Relaxed crystal structures

Ca3As4 (Fdd2), relaxed in r2SCAN:
{"group": "Fdd2", "cell": {"a": 14.316, "b": 16.964, "c": 5.719}, "sites": [["Ca", "8a", 0, 0, 0], ["Ca", "16b", 0.0046, 0.3329, 0.0451], ["As", "16b", 0.4116, 0.9949, 0.9975], ["As", "16b", 0.4164, 0.3308, 0.0358]]}

Sr2CaAs4 (Fdd2), relaxed in r2SCAN:
{"group": "Fdd2", "cell": {"a": 14.859, "b": 17.813, "c": 5.823}, "sites": [["Ca", "8a", 0, 0, 0], ["Sr", "16b", 0.0022, 0.3321, 0.0363], ["As", "16b", 0.4155, 0.9974, 0.0015], ["As", "16b", 0.4089, 0.3302, 0.037]]}

Ca3As4 (Pbam), relaxed in r2SCAN:
{"group": "Pbam", "cell": {"a": 11.715, "b": 6.991, "c": 4.187}, "sites": [["Ca", "2d", 0, 0.5, 0.5], ["Ca", "4h", 0.171, -0.0188, 0.5], ["As", "4g", 0.0262, 0.1798, 0], ["As", "4g", 0.8351, 0.3345, 0]]}

Ca3As4 (Ibam), relaxed in r2SCAN:
{"group": "Ibam", "cell": {"a": 11.933, "b": 7.035, "c": 8.233}, "sites": [["Ca", "4b", 0.5, 0, 0.25], ["Ca", "8f", 0.1706, 0, 0.25], ["As", "8j", 0.0238, 0.1783, 0], ["As", "8j", 0.8383, 0.3258, 0]]}

Ca3As4 (P21/c), relaxed in r2SCAN:
{"group": "P2_1/c", "cell": {"a": 5.801, "b": 7.026, "c": 11.954, "beta": 134.83}, "sites": [["Ca", "2b", 0.5, 0, 0], ["Ca", "4e", 0.4973, -0.0084, 0.3321], ["As", "4e", -0.0148, 0.1809, 0.015], ["As", "4e", 0.0061, 0.3309, 0.8377]]}
